Orthorhombic Cs2K3NaH4Br2 from first principles

Cs2K3NaH4Br2 was built from CsNa2H2F (Immm; itself a constructed crystal) by replacing 75% of the Na by K in an ordered pattern, then replacing F by Br.

Our DFT code relaxed the cell in r2SCAN, with our DFT code's soft PAW datasets, plane waves to 500 eV, Gaussian smearing of 0.02 eV. That geometry also served for the hybrid HSE06 (our DFT code). A copy was also relaxed with PBEsol (our DFT code).

Computing times, on virtual CPUs of a shared AMD EPYC server
Method | k-points | One run
r2SCAN (our DFT code) | 4×4×4 | 86 s on 1 CPU
PBEsol (our DFT code) | 4×4×4 | 46 s on 1 CPU
r2SCAN+D4 (our DFT code) | 4×4×4 | 38 s on 1 CPU
DSH (VASP) | 2×2×2 | not given
HSE06 (our DFT code) | 3×3×3 | 65 s on 2 CPUs
One run is the wall time to compute the 12-atom cell from scratch, at fixed geometry with those k-points, plus any analysis of its bands, orbitals and charges, which differs between methods. One run of DSH (VASP) leaves out the run for its permittivity. Semilocal runs correct the energies, forces and stresses of HSE06 (our DFT code) for a coarse k-mesh, and a single run's time leaves them out.

An atom moved by 1.3 Å as the cell relaxed, so its bonds may not be those that it was built with. The cell's proportions changed by 28% as it relaxed. The formation energy's elemental references include the Br2 molecule. The HSE06 k-mesh is coarse, which can put its gap about 0.05 eV off.

The crystal is orthorhombic (Amm2). Its primitive cell in extended XYZ format, in Å:
12
Lattice="-0.364 0.7529 -6.9174 3.0097 -6.2258 -0.836 -8.7592 -0.3941 0.418" pbc="T T T"
H -3.383 -3.412 -2.047
H -5.139 0.221 -4.87
H -4.967 -0.134 -1.607
H -3.555 -3.057 -5.311
Br -5.888 -6.222 -3.877
Br 1.429 -3.15 -0.418
Na -3.068 -4.859 -3.877
K -4.435 -2.144 0
K -1.44 -4.536 -0.418
K -3.068 -1.019 -3.459
Cs -4.761 -6.142 -0.418
Cs -6.438 -2.648 -3.459

At 0 K, r2SCAN finds no imaginary vibration at the zone centre.

Property | r2SCAN | HSE06 | PBEsol
Band gap (eV) | 2.87 | 3.41 | 2.41
Formation energy (eV/atom) | −0.841 | n/a | −0.729
Volume per atom (Å³) | 32.59 | n/a | 31.40
Mean static permittivity | 5.3 | n/a | 5.8

In r2SCAN the gap is indirect; the valence edge is mainly H s. The hybrid DSH in the program VASP disagrees on the band gap, giving 5.43 eV. Local-orbital LDA in the program CP2K disagrees on the volume per atom, giving 28.81 Å³.